Relaxed structures from a DFT study of CH2C(CH2)NH2 adsorbed on Cu(111)

They can include metastable forms and reference structures, such as a clean host or a free molecule. Learned potentials proposed many of the starting structures, and made any amorphous part.

A slab (C3Cu64H6N), relaxed in rev-vdW-DF2 with the first 32 atoms held:
74
Lattice="10.2041 0 0 -5.102 8.837 0 0 0 22.5" pbc="T T F"
Cu 1.276 0.736 6
Cu 3.826 0.736 6
Cu 6.378 0.736 6
Cu 8.929 0.736 6
Cu 0 2.946 6
Cu 2.551 2.946 6
Cu 5.102 2.946 6
Cu 7.653 2.946 6
Cu -1.276 5.155 6
Cu 1.275 5.155 6
Cu 3.826 5.155 6
Cu 6.378 5.155 6
Cu -2.551 7.364 6
Cu 0 7.364 6
Cu 2.551 7.364 6
Cu 5.102 7.364 6
Cu 0 0 8.083
Cu 2.551 0 8.083
Cu 5.102 0 8.083
Cu 7.653 0 8.083
Cu -1.276 2.209 8.083
Cu 1.275 2.209 8.083
Cu 3.826 2.209 8.083
Cu 6.378 2.209 8.083
Cu -2.551 4.418 8.083
Cu 0 4.418 8.083
Cu 2.551 4.418 8.083
Cu 5.102 4.418 8.083
Cu -3.827 6.628 8.083
Cu -1.276 6.628 8.083
Cu 1.276 6.628 8.083
Cu 3.826 6.628 8.083
Cu 5.069 1.492 10.131
Cu 7.619 1.492 10.135
Cu -1.31 3.695 10.132
Cu 1.243 3.696 10.143
Cu 3.798 3.698 10.138
Cu 6.344 3.702 10.131
Cu -0.032 5.91 10.139
Cu 2.522 5.913 10.143
Cu 1.247 8.124 10.132
Cu -0.015 1.477 10.164
Cu 2.5 1.482 10.161
Cu -2.586 5.93 10.157
Cu 5.068 5.931 10.161
Cu -1.326 8.111 10.157
Cu 3.816 8.111 10.164
Cu -3.867 8.124 10.268
Cu 3.819 0.778 12.162
Cu 6.334 0.764 12.207
Cu 8.852 0.781 12.163
Cu -0.049 2.995 12.192
Cu 2.524 2.996 12.193
Cu 5.066 2.967 12.205
Cu 7.608 2.97 12.207
Cu -1.297 5.149 12.188
Cu 6.338 5.141 12.162
Cu 1.235 5.178 12.21
Cu 3.77 5.153 12.193
Cu -0.006 7.385 12.188
Cu 2.483 7.382 12.192
Cu 1.246 0.85 12.33
Cu -2.513 7.342 12.277
Cu 4.988 7.335 12.33
C 1.174 0.788 14.443
C 5.004 7.449 14.441
N -2.78 7.494 14.431
C -4.003 8.209 14.501
H 0.27 1.328 14.732
H 4.09 7.975 14.728
H 2.103 1.255 14.782
H 5.051 6.413 14.786
H -2.826 6.542 14.797
H -1.973 7.999 14.802

A slab (C3Cu64H6N), relaxed in rev-vdW-DF2 with the first 32 atoms held:
74
Lattice="10.2041 0 0 -5.102 8.837 0 0 0 22.5" pbc="T T F"
Cu 1.276 0.736 6
Cu 3.826 0.736 6
Cu 6.378 0.736 6
Cu 8.929 0.736 6
Cu 0 2.946 6
Cu 2.551 2.946 6
Cu 5.102 2.946 6
Cu 7.653 2.946 6
Cu -1.276 5.155 6
Cu 1.275 5.155 6
Cu 3.826 5.155 6
Cu 6.378 5.155 6
Cu -2.551 7.364 6
Cu 0 7.364 6
Cu 2.551 7.364 6
Cu 5.102 7.364 6
Cu 0 0 8.083
Cu 2.551 0 8.083
Cu 5.102 0 8.083
Cu 7.653 0 8.083
Cu -1.276 2.209 8.083
Cu 1.275 2.209 8.083
Cu 3.826 2.209 8.083
Cu 6.378 2.209 8.083
Cu -2.551 4.418 8.083
Cu 0 4.418 8.083
Cu 2.551 4.418 8.083
Cu 5.102 4.418 8.083
Cu -3.827 6.628 8.083
Cu -1.276 6.628 8.083
Cu 1.276 6.628 8.083
Cu 3.826 6.628 8.083
Cu 2.518 1.495 10.139
Cu 5.072 1.495 10.14
Cu 3.793 3.704 10.142
Cu -2.584 5.906 10.139
Cu -0.031 5.906 10.141
Cu 2.518 5.906 10.138
Cu 5.069 5.907 10.137
Cu -3.86 8.122 10.139
Cu -1.309 8.119 10.146
Cu 1.245 8.121 10.141
Cu 3.795 8.116 10.13
Cu -0.035 1.518 10.177
Cu 7.622 1.514 10.176
Cu -1.311 3.678 10.22
Cu 1.223 3.696 10.165
Cu 6.366 3.693 10.164
Cu 1.257 0.744 12.183
Cu 6.316 0.742 12.186
Cu 8.891 0.705 12.155
Cu 3.787 0.758 12.21
Cu 2.534 2.97 12.195
Cu 5.037 2.969 12.195
Cu -1.314 5.231 12.171
Cu 1.251 5.207 12.188
Cu 3.788 5.185 12.205
Cu 6.327 5.204 12.186
Cu -2.593 7.397 12.215
Cu -0.038 7.399 12.213
Cu 2.51 7.383 12.202
Cu 5.068 7.38 12.203
Cu 0.024 2.991 12.36
Cu 7.55 2.978 12.355
C 7.599 3.003 14.435
C -0.088 3.091 14.438
C -1.323 2.384 14.626
H -0.143 4.163 14.65
H 7.574 4.073 14.666
H 6.743 2.46 14.847
H 8.081 0.496 14.885
H 9.807 0.554 14.876
N 8.926 1.06 14.934
H 0.8 2.618 14.87

A slab (C3Cu64H6N), relaxed in rev-vdW-DF2 with the first 32 atoms held:
74
Lattice="10.2041 0 0 -5.102 8.837 0 0 0 22.5" pbc="T T F"
Cu 1.276 0.736 6
Cu 3.826 0.736 6
Cu 6.378 0.736 6
Cu 8.929 0.736 6
Cu 0 2.946 6
Cu 2.551 2.946 6
Cu 5.102 2.946 6
Cu 7.653 2.946 6
Cu -1.276 5.155 6
Cu 1.275 5.155 6
Cu 3.826 5.155 6
Cu 6.378 5.155 6
Cu -2.551 7.364 6
Cu 0 7.364 6
Cu 2.551 7.364 6
Cu 5.102 7.364 6
Cu 0 0 8.083
Cu 2.551 0 8.083
Cu 5.102 0 8.083
Cu 7.653 0 8.083
Cu -1.276 2.209 8.083
Cu 1.275 2.209 8.083
Cu 3.826 2.209 8.083
Cu 6.378 2.209 8.083
Cu -2.551 4.418 8.083
Cu 0 4.418 8.083
Cu 2.551 4.418 8.083
Cu 5.102 4.418 8.083
Cu -3.827 6.628 8.083
Cu -1.276 6.628 8.083
Cu 1.276 6.628 8.083
Cu 3.826 6.628 8.083
Cu 5.067 1.492 10.138
Cu 7.621 1.491 10.14
Cu -1.308 3.695 10.14
Cu 1.245 3.695 10.146
Cu 3.798 3.698 10.142
Cu 6.342 3.701 10.138
Cu -2.587 5.911 10.136
Cu -0.032 5.909 10.145
Cu 2.523 5.909 10.145
Cu -1.311 8.12 10.136
Cu 1.247 8.121 10.14
Cu -0.014 1.478 10.168
Cu 2.498 1.48 10.169
Cu 5.069 5.93 10.168
Cu -3.883 8.131 10.232
Cu 3.814 8.108 10.168
Cu 3.813 0.757 12.184
Cu 6.336 0.76 12.209
Cu 8.861 0.774 12.167
Cu -0.044 2.993 12.192
Cu 2.525 2.987 12.198
Cu 5.067 2.963 12.207
Cu 7.611 2.968 12.209
Cu -1.307 5.165 12.207
Cu 1.233 5.178 12.212
Cu 3.775 5.152 12.198
Cu 6.352 5.152 12.182
Cu -2.534 7.353 12.169
Cu -0.026 7.385 12.207
Cu 2.486 7.376 12.191
Cu 1.258 0.815 12.36
Cu 5.021 7.332 12.357
C 1.097 0.784 14.438
C 4.95 7.439 14.439
C -4.055 8.2 14.642
H 0.158 1.304 14.653
H 4.025 7.983 14.656
H 1.968 1.295 14.861
H 4.951 6.426 14.852
H -2.874 6.53 14.92
H -2.017 8.027 14.918
N -2.911 7.546 14.977
